Relaxed structures from a DFT study of the reaction NH2* + aniline → NHPh* + NH3 (surface group's replacement) on GaN(10-10), with one NH2 on each top Ga and one H on each top N

They can include metastable forms and reference structures, such as a clean host or a free molecule. Learned potentials proposed many of the starting structures, and made any amorphous part.

A slab (C6Ga48H40N60), relaxed in r2SCAN+rVV10 with the first 72 atoms held:
154
Lattice="10.8451 0 0 -4.9375 9.0948 0 0 0 32.5" pbc="T T F"
H 2.153 0.94 6
H 4.947 2.454 6.001
H 7.739 3.969 6
H -0.313 5.485 6.001
H 2.476 7.003 6
H 5.271 8.517 6.001
H 4.32 0.944 6.148
H 7.113 2.458 6.148
H -0.94 3.975 6.149
H 1.854 5.49 6.149
H 4.644 7.007 6.148
H -3.407 8.523 6.148
N 1.445 0.383 6.471
N 4.237 1.899 6.471
N 7.03 3.414 6.471
N -1.023 4.93 6.472
N 1.769 6.446 6.472
N 4.561 7.962 6.471
H 8.385 1.216 7.479
H 0.332 2.733 7.479
H 3.125 4.248 7.479
H 5.918 5.764 7.479
H -2.135 7.279 7.479
H 0.656 8.796 7.479
Ga 1.394 0.711 8.309
Ga 4.186 2.227 8.309
Ga 6.979 3.743 8.309
Ga -1.074 5.258 8.309
Ga 1.718 6.775 8.31
Ga 4.51 8.29 8.309
N 8.537 0.934 8.448
N 0.484 2.45 8.448
N 3.276 3.966 8.448
N 6.068 5.481 8.448
N -1.985 6.997 8.448
N 0.807 8.513 8.448
Ga 6.809 0.778 9.312
N 3.084 0.95 9.274
Ga -1.244 2.294 9.312
N 5.876 2.466 9.274
Ga 1.548 3.81 9.312
N 8.668 3.982 9.274
Ga 4.341 5.326 9.312
N 0.615 5.498 9.275
Ga -3.712 6.841 9.312
N 3.407 7.013 9.274
Ga -0.92 8.357 9.312
N 6.199 8.529 9.274
N 7.122 0.198 11.128
Ga 2.79 1.514 11.105
N -0.93 1.714 11.127
Ga 5.582 3.03 11.106
N 1.862 3.23 11.127
Ga 8.374 4.546 11.106
N 4.654 4.745 11.127
Ga 0.321 6.062 11.106
N -3.399 6.261 11.127
Ga 3.113 7.577 11.106
N -0.607 7.777 11.128
Ga 5.905 9.093 11.105
Ga 5.421 0.001 12.048
N 1.697 0.198 12.031
Ga 8.213 1.517 12.048
N 4.489 1.714 12.031
Ga 0.16 3.033 12.048
N 7.282 3.229 12.032
Ga 2.952 4.549 12.048
N -0.771 4.745 12.032
Ga 5.745 6.064 12.048
N 2.021 6.261 12.031
Ga -2.309 7.58 12.048
N 4.813 7.777 12.031
Ga 1.395 0.757 13.864
N 8.518 0.957 13.877
Ga 4.184 2.275 13.861
N 0.465 2.47 13.878
Ga 6.979 3.792 13.864
N 3.257 3.989 13.878
Ga -1.075 5.307 13.862
N 6.049 5.503 13.878
Ga 1.717 6.821 13.863
N -2.006 7.018 13.877
Ga 4.51 8.339 13.862
N 0.788 8.532 13.874
Ga 6.815 0.756 14.792
N 3.098 0.956 14.781
Ga -1.235 2.275 14.8
N 5.886 2.471 14.783
Ga 1.557 3.788 14.801
N -2.165 3.988 14.787
Ga 4.35 5.305 14.8
N 0.626 5.5 14.782
Ga 7.141 6.821 14.805
N 3.42 7.019 14.785
Ga -0.913 8.336 14.799
N 6.208 8.533 14.782
Ga -0.002 0.023 16.602
N 7.115 0.198 16.621
Ga 2.783 1.528 16.605
N 9.906 1.718 16.634
Ga 5.561 3.045 16.597
N 1.865 3.232 16.627
Ga -2.467 4.574 16.604
N 4.655 4.748 16.634
Ga 0.31 6.074 16.6
N 7.442 6.259 16.635
Ga 3.1 7.596 16.599
N -0.609 7.771 16.621
N 1.72 0.163 17.461
N 4.51 1.685 17.489
N 7.288 3.215 17.46
N -0.747 4.709 17.494
N 2.033 6.236 17.472
N 4.823 7.763 17.482
Ga 8.214 1.497 17.551
Ga 0.196 2.985 17.608
Ga 2.969 4.52 17.588
Ga 5.759 6.043 17.593
Ga -2.291 7.551 17.6
Ga 0.492 9.054 17.589
H 1.48 0.558 18.386
H 4.286 2.043 18.426
H 7.135 3.483 18.432
H -0.931 5.117 18.42
H 1.866 6.603 18.414
H 4.678 8.107 18.434
N 0.619 2.211 19.259
N 3.315 3.922 19.341
N -1.955 6.903 19.339
N 0.847 8.385 19.318
N 8.311 0.957 19.367
N 6.056 5.754 19.421
H 7.848 0.06 19.496
H -1.927 3.568 19.623
H 0.171 7.669 19.573
H 1.44 2.59 19.714
H 4.176 4.351 19.671
H -2.841 6.495 19.652
H 6.327 4.863 19.82
H -0.125 2.128 19.941
H 2.605 4.199 20.012
H -1.769 7.659 19.992
H 0.802 9.091 20.047
H 5.417 6.202 20.065
C 8.091 1.758 20.47
C 8.432 3.125 20.486
C 8.208 3.915 21.607
H -2.349 4.96 21.571
H 7.291 0.17 21.687
C 7.532 1.228 21.652
C 7.308 2.025 22.762
C 7.635 3.379 22.753
H 7.461 3.995 23.625
H 6.875 1.58 23.65
